Relaxed point defects in NiC4O4 (Pa-3)

Each is one defect in a periodic cell, named by the atoms that it adds and removes. Nearby atoms may have rearranged, and its site needn't be the most stable one. Unless it was free, the lattice is the bulk crystal's, which may come from another functional.

One interstitial C atom (C33Ni8O32, charge +2), loosely relaxed in r2SCAN+rVV10:
73
Lattice="10.3817 0 0 0 10.3817 0 0 0 10.3817" pbc="T T T"
C 6.929 5.023 0.097
C 5.387 3.31 0.234
O 7.947 5.579 0.203
C 5.113 7.422 0.214
C 2.32 0.151 0.279
C 0.209 2.264 0.272
C 2.9 5.224 0.261
O 7.501 0.527 0.351
C 5.615 4.675 0.426
O 0.551 7.391 0.407
O 4.919 2.266 0.472
Ni 4.313 6.029 1.191
Ni 1.298 1.242 1.271
C 3.175 7.208 2.085
O 7.876 3.089 2.167
O 0.581 4.829 2.208
O 7.437 7.981 2.161
O 4.827 9.808 2.199
C 0.262 0.21 2.321
C 2.356 2.283 2.275
O 2.501 7.927 2.639
C 4.991 5.37 2.778
C 5.462 0.124 2.856
C 7.365 2.325 2.862
O 3.049 2.973 2.884
C 10.251 5.434 2.879
C 8.116 7.385 2.873
O 9.967 9.922 2.96
O 5.48 4.886 3.679
Ni 6.456 1.188 3.903
Ni 9.176 6.4 3.934
O 2.709 5.71 4.615
O 5.577 7.704 4.566
O 9.961 2.205 4.73
O 2.175 0.492 4.841
C 7.56 0.157 4.892
C 5.451 2.13 5.041
C 8.237 5.325 5.009
C 10.185 7.478 4.97
C 2.143 5.023 5.347
C 4.967 8.299 5.34
C 0.233 2.852 5.415
C 2.847 10.232 5.514
O 0.461 8.128 5.648
O 8.23 9.892 5.56
O 7.668 4.619 5.72
O 4.844 2.752 5.796
Ni 1.236 3.944 6.443
Ni 3.962 9.215 6.497
O 4.855 5.664 6.677
O 0.525 0.402 7.475
C 2.354 3.029 7.506
C 0.131 4.885 7.503
C 5.378 5.09 7.502
O 7.385 7.369 7.548
C 3.041 8.065 7.521
C 4.951 10.272 7.553
O 8.08 2.251 7.75
C 8.098 8.048 8.146
C 10.226 10.107 8.104
O 5.592 0.575 8.218
O 3.09 2.512 8.225
C 7.304 2.93 8.225
O 9.79 5.466 8.181
O 2.51 7.3 8.198
Ni 6.091 4.082 8.943
Ni 9.173 9.08 9.143
O 9.868 2.911 10.038
O 2.077 4.734 10.037
O 5.58 8.235 9.96
O 2.97 9.789 10.073
C 8.152 10.175 10.133
C 10.227 8.042 10.155

One interstitial C atom (C33Ni8O32, charge -2), loosely relaxed in r2SCAN+rVV10:
73
Lattice="10.3817 0 0 0 10.3817 0 0 0 10.3817" pbc="T T T"
C 7.907 5.055 0.031
O 4.002 2.211 0.221
C 0.305 2.256 0.165
C 4.938 7.409 0.182
C 2.2 0.075 0.267
C 2.916 5.336 0.262
O 0.615 7.515 0.307
O 7.367 0.085 0.47
O 8.609 5.876 0.456
C 5.085 2.499 0.635
C 6.257 2.865 1.011
Ni 1.155 1.135 1.265
Ni 3.933 6.413 1.277
O 4.633 9.877 2.098
C 0.05 0.133 2.248
C 7.027 2.6 2.221
O 0.535 4.784 2.24
C 2.158 2.189 2.323
C 2.873 7.439 2.283
O 7.387 7.963 2.252
O 8.144 3.123 2.379
C 5.035 5.549 2.413
C 5.244 0.262 2.733
C 10.214 5.388 2.917
C 8.07 7.343 2.935
O 2.183 8.088 2.937
O 9.746 9.83 2.865
O 2.76 2.908 2.985
O 5.74 5.137 3.215
Ni 6.208 1.397 3.645
Ni 9.157 6.369 3.983
C 7.4 0.512 4.595
O 10.074 2.231 4.606
C 5.353 2.507 4.696
O 5.768 7.602 4.714
O 2.247 0.474 4.804
O 3.043 5.83 4.892
C 8.184 5.24 5
C 10.113 7.466 5.011
C 0.307 2.924 5.279
O 8.064 10.227 5.286
O 4.789 3.219 5.427
C 2.36 5.083 5.439
C 5.08 8.225 5.389
C 2.944 10.206 5.445
O 7.591 4.527 5.672
O 0.347 8.181 5.671
Ni 1.302 3.971 6.352
Ni 3.995 9.166 6.456
O 0.408 0.502 7.321
C 2.351 2.868 7.306
O 7.477 7.386 7.311
C 0.234 4.933 7.413
C 2.988 8.05 7.422
C 5.013 10.182 7.539
O 8.157 2.193 7.735
O 3.008 2.126 7.88
O 2.326 7.327 8.024
C 8.151 8.045 7.966
C 10.14 10.194 7.97
O 4.796 5.264 8.055
O 9.926 5.578 8.066
O 5.678 0.424 8.233
C 7.608 2.811 8.551
C 5.531 4.707 8.765
Ni 9.184 9.082 8.995
Ni 6.805 3.908 9.675
O 10.237 2.993 9.791
O 5.582 8.037 9.848
O 2.231 4.724 9.956
C 10.286 8.105 10.006
O 2.83 9.769 9.977
C 8.086 9.969 10.114

One interstitial C atom (C33Ni8O32, charge -4), loosely relaxed in r2SCAN+rVV10:
73
Lattice="10.3817 0 0 0 10.3817 0 0 0 10.3817" pbc="T T T"
C 2.957 5.285 -0.001
C 2.413 0.167 0.094
O 7.405 0.689 0.322
O 8.021 5.708 0.261
C 4.902 7.45 0.321
O 4.5 2.655 0.691
O 0.219 7.624 0.68
Ni 1.468 1.366 1.014
Ni 3.871 6.456 1.34
C 2.74 2.472 1.896
C 0.465 0.566 2.226
O 7.7 8.269 2.212
O 4.648 10.063 2.174
O 8.173 3.016 2.253
O 0.511 4.623 2.33
C 4.9 5.403 2.304
C 2.743 7.363 2.327
C 5.375 0.297 2.814
O 10.132 0.007 2.95
C 7.493 2.326 2.869
O 3.053 2.933 2.92
C 10.248 5.346 2.939
C 8.267 7.517 2.869
O 5.638 4.786 2.962
O 2.033 7.979 3.025
Ni 6.481 1.235 3.877
Ni 9.199 6.416 3.937
O 5.899 7.434 4.651
O 10.176 2.502 4.823
C 7.52 0.159 4.851
O 2.333 0.258 4.927
C 8.094 5.345 4.873
O 3.231 5.634 4.925
C 5.47 2.237 4.981
C 10.175 7.41 5.057
C 5.165 7.913 5.405
O 7.416 4.636 5.465
O 8.196 9.835 5.462
C 2.992 9.899 5.526
C 0.482 3.072 5.555
O 4.829 2.868 5.691
C 2.61 5.028 5.679
O 0.387 8.051 5.804
Ni 4.081 8.865 6.463
Ni 1.512 4.001 6.662
O 0.359 0.444 7.321
O 7.773 2.012 7.276
O 7.51 7.353 7.459
C 3.06 7.72 7.545
C 2.492 2.798 7.618
C 5.016 9.861 7.6
C 0.429 5.022 7.69
O 4.567 5.948 7.715
O 2.972 1.822 7.994
C 7.162 2.763 7.965
C 10.093 10.196 8.034
C 8.082 8.083 8.135
O 10.003 5.676 8.177
O 2.118 7.484 8.177
O 5.607 0.143 8.332
C 4.787 5.009 8.525
Ni 6.399 3.893 9.032
Ni 9.065 9.222 9.124
C 3.987 4.51 9.601
O 10.03 2.874 9.663
O 2.96 9.722 9.888
C 7.374 4.962 9.994
C 4.784 3.446 10.124
O 1.753 5.205 10.144
O 5.638 8.103 10.079
C 8.03 10.336 10.085
C 0.416 2.347 10.342
C 10.032 8.237 10.278

One interstitial C atom (C33Ni8O32, charge +1, atomic moments summing to 0.9 μB), loosely relaxed in r2SCAN+rVV10:
73
Lattice="10.3817 0 0 0 10.3817 0 0 0 10.3817" pbc="T T T"
C 6.919 5.091 0.075
O 7.861 5.781 0.068
C 2.286 0.167 0.248
C 5.509 3.207 0.183
C 5.059 7.442 0.241
C 0.188 2.276 0.252
C 2.88 5.249 0.295
O 7.547 0.516 0.411
C 5.722 4.557 0.396
O 0.482 7.359 0.435
O 5.014 2.183 0.499
Ni 1.258 1.239 1.253
Ni 4.185 6.152 1.256
O 0.563 4.781 2.218
C 3.029 7.359 2.183
O 7.485 8.047 2.172
O 4.805 9.899 2.184
C 0.229 0.214 2.307
C 2.327 2.26 2.273
O 8.023 3.08 2.269
C 4.955 5.403 2.768
O 2.363 8.073 2.767
C 5.462 0.182 2.852
C 7.438 2.336 2.922
O 3.016 2.916 2.918
C 10.254 5.421 2.877
C 8.139 7.411 2.872
O 9.943 9.929 2.96
O 5.482 4.887 3.636
Ni 6.47 1.208 3.925
Ni 9.189 6.405 3.925
O 5.611 7.723 4.559
O 2.743 5.754 4.719
O 2.165 0.497 4.82
O 9.982 2.185 4.76
C 7.553 0.164 4.909
C 5.444 2.156 5.039
C 8.252 5.294 4.968
C 10.177 7.479 4.973
C 4.961 8.29 5.318
C 0.25 2.842 5.441
C 2.174 5.032 5.412
C 2.831 10.225 5.486
O 7.702 4.545 5.646
O 8.223 9.884 5.564
O 0.435 8.139 5.66
O 4.807 2.769 5.775
Ni 1.245 3.932 6.469
Ni 3.922 9.185 6.463
O 4.993 5.696 6.756
O 7.449 7.461 7.439
O 0.555 0.428 7.486
C 2.359 3.006 7.528
C 0.15 4.895 7.517
C 2.974 8.033 7.461
C 5.56 5.128 7.567
C 4.918 10.184 7.567
O 8.031 2.077 7.656
C 7.218 2.713 8.145
O 2.408 7.281 8.122
C 8.135 8.11 8.095
C 10.254 10.138 8.12
O 3.089 2.463 8.231
O 9.823 5.513 8.177
O 5.571 0.429 8.273
Ni 6.132 3.949 8.863
Ni 9.198 9.109 9.14
O 9.86 2.925 10.004
O 2.103 4.705 10.046
O 5.571 8.209 9.953
O 2.933 9.824 10.016
C 10.201 8.035 10.163
C 8.18 10.181 10.156

One interstitial C atom (C33Ni8O32, charge -1, atomic moments summing to 0.6 μB), loosely relaxed in r2SCAN+rVV10:
73
Lattice="10.3817 0 0 0 10.3817 0 0 0 10.3817" pbc="T T T"
C 0.298 2.245 0.164
O 4.026 2.169 0.202
C 4.931 7.422 0.168
C 2.174 0.054 0.273
C 2.907 5.347 0.277
O 0.612 7.485 0.302
O 8.576 5.881 0.426
O 7.405 0.091 0.481
C 5.088 2.471 0.62
C 6.264 2.877 0.969
Ni 1.143 1.126 1.272
Ni 3.932 6.433 1.277
C 7.002 2.616 2.131
O 4.654 9.902 2.079
C 0.039 0.127 2.261
C 2.148 2.169 2.334
O 0.545 4.798 2.25
C 2.869 7.473 2.273
O 7.387 7.972 2.267
C 5.026 5.579 2.411
O 8.108 3.002 2.471
C 5.28 0.277 2.69
C 10.231 5.408 2.931
C 8.074 7.352 2.946
O 2.189 8.13 2.928
O 9.736 9.832 2.886
O 2.774 2.877 2.987
O 5.738 5.131 3.191
Ni 6.239 1.4 3.651
Ni 9.165 6.38 3.993
C 7.459 0.515 4.627
O 10.071 2.235 4.624
C 5.385 2.551 4.699
O 5.754 7.588 4.722
O 2.24 0.464 4.811
O 3.035 5.84 4.89
C 8.193 5.272 5.026
C 10.131 7.482 5.016
C 0.309 2.93 5.292
O 8.082 10.232 5.338
O 4.807 3.219 5.443
C 2.353 5.096 5.442
C 5.072 8.212 5.402
C 2.931 10.198 5.459
O 7.597 4.56 5.697
O 0.37 8.194 5.673
Ni 1.303 3.978 6.358
Ni 3.998 9.169 6.463
O 0.421 0.499 7.329
C 2.35 2.882 7.319
O 7.473 7.385 7.314
C 0.236 4.938 7.424
C 2.991 8.045 7.428
C 5.001 10.179 7.562
O 8.143 2.182 7.684
O 3.016 2.146 7.893
O 4.761 5.232 7.996
O 2.337 7.317 8.031
C 8.154 8.042 7.964
C 10.154 10.188 7.975
O 9.928 5.577 8.083
O 5.656 0.422 8.264
C 7.601 2.795 8.502
C 5.49 4.679 8.71
Ni 9.191 9.075 8.996
Ni 6.791 3.908 9.623
O 10.213 2.983 9.802
O 5.576 8.046 9.833
O 2.232 4.709 9.986
C 10.291 8.084 10
O 2.811 9.755 9.983
C 8.109 9.96 10.117
C 7.876 5.086 10.344

One interstitial C atom (C33Ni8O32, charge -3, atomic moments summing to 0.6 μB), loosely relaxed in r2SCAN+rVV10:
73
Lattice="10.3817 0 0 0 10.3817 0 0 0 10.3817" pbc="T T T"
C 0.518 2.414 0.041
C 3.095 5.176 0.038
C 2.49 0.222 0.116
C 4.933 3.262 0.053
O 8.112 5.694 0.326
C 4.895 7.344 0.286
O 7.408 0.601 0.364
O 0.28 7.601 0.664
Ni 1.542 1.387 1.067
O 4.632 2.573 1.07
Ni 3.962 6.364 1.402
C 2.734 2.503 2.044
C 0.52 0.537 2.231
O 8.189 2.961 2.214
O 0.475 4.766 2.173
O 7.533 8.218 2.205
O 4.711 10.005 2.176
C 5.003 5.369 2.411
C 2.831 7.295 2.352
C 5.395 0.278 2.822
C 10.193 5.419 2.838
C 7.503 2.304 2.855
C 8.15 7.499 2.854
O 10.18 10.325 2.916
O 2.134 7.953 3.022
O 2.94 3.045 3.054
O 5.732 4.792 3.112
Ni 6.477 1.242 3.888
Ni 9.161 6.45 3.898
O 10.023 2.478 4.704
O 5.733 7.39 4.71
O 2.366 0.54 4.754
C 7.502 0.164 4.866
C 8.134 5.392 4.928
C 10.171 7.501 4.924
C 5.482 2.271 4.976
O 3.132 5.705 4.998
C 0.316 3.057 5.437
C 5.036 8.032 5.356
C 3.013 10.193 5.364
O 8.144 9.828 5.499
O 7.498 4.714 5.599
C 2.479 5.018 5.646
O 0.418 8.194 5.592
O 4.847 2.9 5.694
Ni 3.994 9.087 6.364
Ni 1.365 3.951 6.561
O 0.33 0.391 7.29
O 7.806 2.114 7.302
C 2.854 8.119 7.364
C 2.321 2.721 7.461
O 7.419 7.386 7.487
C 5.044 9.992 7.5
C 0.332 4.987 7.622
O 4.488 5.417 7.698
O 2.886 1.825 7.904
O 2.069 7.574 7.995
C 10.079 10.151 8.022
C 7.211 2.783 8.072
O 5.717 0.16 8.246
O 9.975 5.669 8.173
C 8.052 8.072 8.154
C 4.74 4.648 8.615
Ni 9.078 9.177 9.13
Ni 6.472 3.73 9.309
O 10.163 3.001 9.758
C 4.086 4.213 9.79
O 2.022 5.391 9.86
O 5.523 7.999 9.936
O 3.038 9.801 9.876
C 7.423 4.925 10.146
C 8.045 10.27 10.114
C 10.069 8.203 10.272

One interstitial O atom (C32Ni8O33, charge +2), loosely relaxed in r2SCAN+rVV10:
73
Lattice="10.3817 0 0 0 10.3817 0 0 0 10.3817" pbc="T T T"
C 3.076 5.232 0.008
C 7.484 5.322 0.136
C 0.09 2.289 0.221
O 7.562 0.634 0.283
O 4.658 0.814 0.32
C 4.999 1.921 0.317
O 5.329 3.045 0.34
C 1.992 10.34 0.315
O 0.502 7.309 0.38
O 8.44 5.701 0.623
Ni 4.423 6.225 0.767
Ni 1.089 1.197 1.243
C 3.281 7.211 1.835
C 2.29 2.209 2.11
C 5.309 5.388 2.15
O 8.085 2.986 2.24
O 0.585 4.802 2.303
O 7.573 8.068 2.302
C 0.07 0.277 2.414
O 2.555 7.768 2.505
O 3.089 2.868 2.614
O 4.926 9.528 2.581
C 7.446 2.284 2.891
C 10.293 5.417 3
C 8.227 7.443 3.01
C 5.509 0 3.086
O 5.792 4.915 3.064
O 9.836 10.027 3.145
Ni 6.446 1.251 3.963
Ni 9.246 6.416 4.078
O 2.954 5.588 4.533
O 2.271 0.467 4.685
O 9.939 2.226 4.74
O 5.65 7.419 4.832
C 5.393 2.338 4.928
C 7.527 0.356 5.092
C 8.116 5.443 5.09
C 10.243 7.542 5.079
C 2.292 4.994 5.26
C 0.219 2.912 5.376
C 2.935 10.216 5.375
C 5.017 8.135 5.47
O 4.76 3.04 5.581
O 7.378 4.847 5.737
O 0.486 8.272 5.704
O 8.192 10.152 5.819
Ni 1.246 4.018 6.366
Ni 3.996 9.237 6.451
O 4.481 5.582 7.218
O 0.554 0.469 7.414
C 2.306 3.028 7.433
C 5.009 10.375 7.397
C 0.2 4.992 7.464
O 7.456 7.466 7.525
C 2.953 8.193 7.476
O 7.775 2.914 7.841
O 5.662 0.756 7.958
O 2.991 2.436 8.143
O 2.309 7.465 8.091
C 8.164 8.135 8.136
C 10.294 10.172 8.078
C 5.016 5.238 8.16
O 9.878 5.561 8.173
C 7.134 3.604 8.471
Ni 9.252 9.15 9.141
Ni 6.091 4.723 9.514
O 5.644 8.563 9.806
O 9.835 2.994 9.957
O 2.168 4.655 10.017
C 10.243 8.033 10.142
C 8.219 10.261 10.097
O 2.574 9.501 10.169
C 5.202 7.637 10.299

One interstitial O atom (C32Ni8O33, charge -2), loosely relaxed in r2SCAN+rVV10:
73
Lattice="10.3817 0 0 0 10.3817 0 0 0 10.3817" pbc="T T T"
C 2.155 0.105 0.148
C 2.963 5.496 0.217
C 4.927 7.588 0.278
O 8.261 5.586 0.441
O 7.361 0.242 0.54
O 4.862 2.224 0.513
O 0.36 7.542 0.7
Ni 1.105 1.081 1.159
Ni 3.957 6.498 1.329
C 2.062 2.266 2.047
O 0.505 4.87 2.182
O 4.674 10 2.185
C 0.114 0.151 2.277
O 8.142 3.034 2.349
C 4.985 5.447 2.337
O 7.343 8.05 2.281
C 2.909 7.493 2.392
O 2.73 2.976 2.684
C 5.373 0.251 2.836
C 7.483 2.291 2.92
C 10.199 5.461 2.881
C 8.065 7.439 2.927
O 5.645 4.769 2.992
O 9.852 9.935 3.039
O 2.259 8.125 3.097
Ni 6.423 1.23 3.922
Ni 9.132 6.425 3.963
O 9.971 2.206 4.719
O 2.319 0.564 4.796
O 5.624 7.389 4.798
C 7.446 0.139 4.906
O 2.958 5.65 4.888
C 5.424 2.264 4.976
C 8.091 5.379 4.967
C 10.146 7.472 5.004
C 0.227 2.861 5.413
C 4.971 8.08 5.445
C 2.945 10.23 5.439
C 2.274 4.961 5.508
O 8.086 9.812 5.544
O 7.406 4.718 5.612
O 4.788 2.932 5.665
O 0.427 8.127 5.674
Ni 1.215 3.908 6.478
Ni 3.95 9.142 6.452
O 0.537 0.328 7.325
O 8.096 2.255 7.289
C 0.13 4.909 7.512
O 4.733 5.593 7.523
C 2.88 8.106 7.461
C 4.988 10.155 7.516
C 2.232 2.874 7.552
O 7.335 7.674 7.678
C 7.52 2.888 8.053
O 9.816 5.587 8.121
O 2.21 7.414 8.084
C 10.274 10.119 8.089
O 5.655 0.443 8.165
O 2.937 2.228 8.185
C 5.441 4.942 8.156
C 8.049 8.316 8.339
Ni 6.514 3.917 9.144
Ni 9.257 9.24 9.226
O 0.13 3.054 9.712
O 2.384 4.871 9.833
O 2.862 9.846 9.864
O 5.513 8.273 9.954
O 8.923 1.61 10.174
C 5.531 2.855 10.209
C 7.599 4.923 10.16
C 8.405 0.279 10.29
C 10.262 2.013 10.309
C 10.142 8.222 10.352

One interstitial O atom (C32Ni8O33, charge +1, atomic moments summing to 1 μB), loosely relaxed in r2SCAN+rVV10:
73
Lattice="10.3817 0 0 0 10.3817 0 0 0 10.3817" pbc="T T T"
C 7.534 5.291 0.028
C 5.118 7.61 0.018
C 3.039 5.298 0.065
C 0.139 2.331 0.242
C 1.989 0.014 0.292
O 7.573 0.661 0.287
O 4.68 0.804 0.278
C 4.979 1.922 0.274
O 5.265 3.06 0.301
O 0.475 7.38 0.414
O 8.448 5.757 0.525
Ni 4.261 6.307 0.94
Ni 1.132 1.246 1.266
C 3.14 7.286 2.008
C 2.324 2.236 2.166
O 8.114 2.989 2.234
C 5.237 5.413 2.179
O 7.532 8.131 2.235
O 0.599 4.826 2.344
C 0.101 0.322 2.41
O 4.845 9.628 2.595
O 3.115 2.877 2.704
O 2.428 7.875 2.674
C 7.468 2.302 2.891
C 8.181 7.493 2.937
O 5.794 4.881 3.025
C 10.273 5.46 2.992
C 5.475 0.066 3.097
O 9.84 10.066 3.114
Ni 6.466 1.276 3.971
Ni 9.196 6.472 4.008
O 2.943 5.592 4.635
O 2.259 0.486 4.712
O 5.617 7.424 4.746
O 9.954 2.255 4.781
C 5.434 2.354 4.967
C 8.129 5.46 5.031
C 10.203 7.544 5.033
C 7.547 0.339 5.059
C 0.256 2.901 5.438
C 2.308 4.962 5.356
C 4.982 8.119 5.404
C 2.921 10.213 5.383
O 4.793 3.038 5.631
O 7.439 4.822 5.693
O 0.467 8.236 5.682
O 8.212 10.107 5.763
Ni 1.298 3.954 6.45
Ni 3.981 9.203 6.424
O 4.603 5.668 7.221
O 0.566 0.425 7.439
C 2.936 8.16 7.448
C 5.029 10.293 7.382
C 2.357 2.967 7.511
C 0.228 4.962 7.477
O 7.424 7.484 7.464
O 7.891 2.724 7.729
O 5.716 0.642 7.947
C 5.147 5.224 8.12
O 9.887 5.576 8.127
O 2.279 7.445 8.062
C 8.122 8.138 8.102
C 10.266 10.141 8.08
O 3.043 2.363 8.212
C 7.226 3.36 8.397
Ni 9.199 9.145 9.125
Ni 6.194 4.527 9.434
O 5.621 8.481 9.856
O 9.88 3.017 9.962
O 2.19 4.687 9.981
O 2.523 9.564 10.088
C 8.199 10.271 10.087
C 10.198 8.064 10.151

Ni in place of one C atom (C31Ni9O32, charge +2, atomic moments summing to 1.9 μB), loosely relaxed in r2SCAN+rVV10:
72
Lattice="10.3817 0 0 0 10.3817 0 0 0 10.3817" pbc="T T T"
C 2.204 0.31 0.078
C 2.912 5.398 0.186
C 4.95 7.476 0.188
O 0.4 7.319 0.428
O 7.326 0.262 0.543
O 4.703 2.312 0.504
O 8.057 5.851 0.526
Ni 0.971 1.434 0.896
Ni 3.937 6.432 1.238
C 2.025 2.477 2.004
C 0.132 0.306 2.122
O 4.572 9.984 2.118
O 0.356 4.774 2.153
C 2.881 7.472 2.249
C 4.928 5.372 2.294
O 7.854 2.698 2.428
O 7.449 8.243 2.396
O 2.702 3.04 2.725
C 5.186 0.107 2.941
C 10.105 5.413 2.869
O 2.204 8.16 2.875
O 9.943 10.023 2.852
O 5.544 4.667 2.963
C 8.094 7.518 3.017
C 7.204 2.059 3.112
Ni 9.123 6.415 3.985
Ni 6.153 1.002 4.207
O 2.167 0.519 4.528
O 9.904 2.224 4.71
O 5.633 7.24 4.686
O 2.859 5.712 4.934
C 8.111 5.33 4.992
C 10.218 7.391 5.013
C 7.459 0.077 5.094
C 2.956 10.345 5.14
C 5.241 2.281 5.151
C 5.109 8.107 5.211
C 0.162 2.873 5.416
C 2.201 4.988 5.538
O 7.478 4.605 5.625
O 8.313 9.909 5.618
O 4.673 3.098 5.712
O 0.549 8.029 5.655
Ni 4.227 9.442 6.111
Ni 1.17 3.875 6.502
C 3.178 8.392 7.221
O 0.692 0.085 7.258
O 4.884 5.656 7.413
O 7.48 7.562 7.404
C 5.172 10.365 7.375
C 2.218 2.829 7.509
C 0.131 4.869 7.579
O 2.565 7.74 7.924
O 2.901 2.152 8.144
C 5.517 4.984 8.089
C 8.148 8.209 8.073
C 10.337 10.118 8.082
O 5.758 0.522 8.196
O 8.536 2.114 8.303
O 9.844 5.513 8.257
C 7.693 2.885 8.562
Ni 6.501 3.977 9.245
Ni 9.198 9.189 9.155
Ni 9.74 1.116 9.557
O 2.27 4.723 9.897
O 5.566 8.14 9.859
O 2.926 10.018 9.889
C 5.377 2.977 10.237
C 10.174 8.04 10.163
C 8.125 10.18 10.229
O 0.002 2.542 10.309
C 7.431 5.132 10.276

Ni in place of one C atom (C31Ni9O32, charge -2), loosely relaxed in r2SCAN+rVV10:
72
Lattice="10.3817 0 0 0 10.3817 0 0 0 10.3817" pbc="T T T"
C 4.965 7.45 0.14
C 2.976 5.309 0.25
O 0.593 7.417 0.388
O 4.983 2.158 0.488
O 8.246 5.883 0.516
O 7.365 0.176 0.648
Ni 3.977 6.429 1.236
Ni 0.983 1.493 1.372
C 2.254 2.358 2.203
O 0.489 4.845 2.15
O 4.621 10.003 2.227
C 10.188 0.593 2.306
O 8.124 3.012 2.34
C 5.054 5.453 2.282
C 2.926 7.462 2.258
O 7.299 8.101 2.393
O 3.041 2.96 2.805
C 10.194 5.466 2.838
C 5.301 0.275 2.881
C 7.414 2.331 2.929
O 2.261 8.116 2.929
O 9.61 10.186 2.932
O 5.742 4.838 2.965
C 8.044 7.46 2.985
Ni 6.34 1.293 3.928
Ni 9.159 6.427 3.943
O 2.342 0.531 4.82
O 2.849 5.696 4.806
O 5.585 7.371 4.766
O 9.85 2.23 4.865
C 5.326 2.372 4.93
C 8.151 5.306 4.922
C 7.389 0.275 4.969
C 10.189 7.432 5.005
C 4.979 8.07 5.448
C 0.134 2.88 5.534
O 7.5 4.576 5.517
C 2.195 5.007 5.457
C 2.969 10.215 5.481
O 4.663 3.072 5.552
O 8.063 9.985 5.61
O 0.483 8.046 5.702
Ni 1.21 3.95 6.5
Ni 3.997 9.143 6.488
O 0.409 0.208 7.147
O 7.617 7.58 7.308
C 2.375 2.957 7.443
O 5.097 5.413 7.378
C 2.987 8.1 7.54
C 5.056 10.154 7.546
O 8.214 2.266 7.559
C 0.196 4.926 7.614
O 3.177 2.358 8.001
C 8.256 8.239 8.011
C 5.778 4.783 8.085
C 10.211 0.095 8.163
O 5.73 0.391 8.232
O 2.366 7.395 8.202
O 9.945 5.59 8.301
C 8.188 2.761 8.691
Ni 9.185 9.138 9.205
Ni 6.699 3.964 9.345
O 9.113 2.541 9.606
O 2.49 0.16 9.668
Ni 10.155 0.963 9.758
O 5.588 8.11 9.819
O 2.338 4.586 10.01
C 10.29 8.079 10.118
C 1.545 0.679 10.156
C 5.673 2.865 10.255
C 7.609 5.117 10.294
C 8.118 10.046 10.317

Ni in place of one C atom (C31Ni9O32, charge -4), loosely relaxed in r2SCAN+rVV10:
72
Lattice="10.3817 0 0 0 10.3817 0 0 0 10.3817" pbc="T T T"
C 4.923 7.446 0.114
C 2.243 0.091 0.151
C 2.891 5.345 0.258
O 5.068 2.078 0.409
O 0.525 7.286 0.465
O 8.151 5.83 0.561
O 7.513 0.266 0.674
Ni 3.944 6.433 1.236
Ni 1.311 1.034 1.26
C 2.134 2.39 1.951
C 0.047 0.301 2.179
O 0.43 4.877 2.208
C 5.017 5.411 2.232
O 4.731 9.952 2.194
O 8.252 2.924 2.332
C 2.931 7.466 2.292
O 7.311 8.161 2.335
O 2.798 3.187 2.521
C 5.389 0.241 2.853
C 7.512 2.268 2.913
O 5.7 4.759 2.889
C 10.156 5.525 2.888
O 9.619 10.16 2.864
C 8.056 7.552 2.957
O 2.299 8.114 3.002
Ni 6.403 1.264 3.922
Ni 9.134 6.532 3.97
O 5.531 7.404 4.667
O 2.757 5.611 4.835
C 7.475 0.249 4.939
O 2.32 0.64 4.877
O 9.884 2.126 4.916
C 5.362 2.31 4.928
C 8.07 5.46 4.937
C 10.16 7.57 5.005
C 4.94 8.104 5.364
O 7.355 4.76 5.495
C 2.14 4.918 5.519
O 8.193 9.977 5.549
C 2.953 10.288 5.49
C 0.114 2.789 5.622
O 4.66 2.96 5.567
O 0.45 8.228 5.665
Ni 3.983 9.157 6.436
Ni 1.174 3.881 6.591
O 4.904 5.515 7.242
O 8.047 2.555 7.405
O 7.565 7.719 7.354
C 2.948 8.097 7.457
C 5.064 10.123 7.518
O 0.816 0.324 7.557
C 2.302 2.887 7.587
C 0.142 4.896 7.662
C 5.557 4.934 8.023
O 2.316 7.358 8.068
C 8.245 8.325 8.091
O 5.751 0.344 8.204
O 3.091 2.303 8.178
O 9.882 5.59 8.309
C 0.06 0.075 8.45
C 8.006 2.994 8.569
Ni 9.301 9.104 9.228
Ni 6.48 4.128 9.274
O 8.945 2.775 9.451
Ni 9.81 1.109 9.813
O 5.543 8.083 9.77
O 2.923 9.799 9.843
O 2.223 4.641 10.028
C 5.61 2.898 10.169
C 10.28 8.038 10.211
C 7.444 5.188 10.275
C 8.403 10.371 10.318

Ni in place of one C atom (C31Ni9O32, charge +1, atomic moments summing to 2.9 μB), loosely relaxed in r2SCAN+rVV10:
72
Lattice="10.3817 0 0 0 10.3817 0 0 0 10.3817" pbc="T T T"
C 2.309 0.228 0.222
C 2.914 5.394 0.231
C 4.967 7.49 0.201
O 7.247 0.254 0.44
O 8.025 5.838 0.433
O 0.385 7.334 0.427
O 4.671 2.295 0.472
Ni 1.084 1.339 1.049
Ni 3.94 6.459 1.249
O 8.074 2.916 2.139
C 2.141 2.419 2.154
O 0.37 4.756 2.17
C 0.179 0.28 2.269
C 4.964 5.453 2.328
C 2.871 7.494 2.252
O 4.63 10.032 2.28
O 7.412 8.185 2.359
O 2.816 3.016 2.848
C 5.345 0.266 2.937
C 7.431 2.286 2.854
C 10.099 5.388 2.872
O 2.172 8.162 2.875
O 5.62 4.803 3.01
C 8.051 7.473 2.996
O 9.996 9.993 2.997
Ni 6.427 1.275 3.947
Ni 9.092 6.381 3.977
O 2.345 0.475 4.614
O 10.016 2.234 4.647
O 5.583 7.365 4.733
O 2.879 5.683 4.853
C 7.498 0.267 4.965
C 5.417 2.323 4.994
C 8.092 5.303 5.005
C 10.146 7.39 5.016
C 2.97 10.202 5.322
C 0.237 2.879 5.385
C 4.96 8.077 5.382
C 2.238 4.986 5.501
O 8.191 10.012 5.627
O 4.76 2.98 5.669
O 7.483 4.599 5.679
O 0.433 8.035 5.691
Ni 3.976 9.179 6.397
Ni 1.207 3.898 6.492
O 0.643 0.136 7.19
O 4.727 5.623 7.376
O 7.495 7.561 7.423
C 5.048 10.19 7.412
C 2.245 2.851 7.518
C 2.928 8.177 7.457
C 0.157 4.889 7.557
O 8.359 2.189 7.97
C 10.318 10.162 8.033
O 5.756 0.443 8.06
C 5.373 4.991 8.079
O 2.271 7.532 8.145
C 8.15 8.236 8.075
O 2.906 2.181 8.177
O 9.861 5.53 8.229
C 7.544 2.927 8.359
Ni 9.22 9.221 9.14
Ni 6.402 3.994 9.184
Ni 9.594 1.186 9.412
O 5.623 8.138 9.896
O 2.263 4.701 9.969
O 3.038 9.918 10.068
C 5.339 2.964 10.203
C 7.386 5.119 10.192
C 10.175 8.076 10.17
C 8.108 10.238 10.16
O 0.112 2.333 10.325
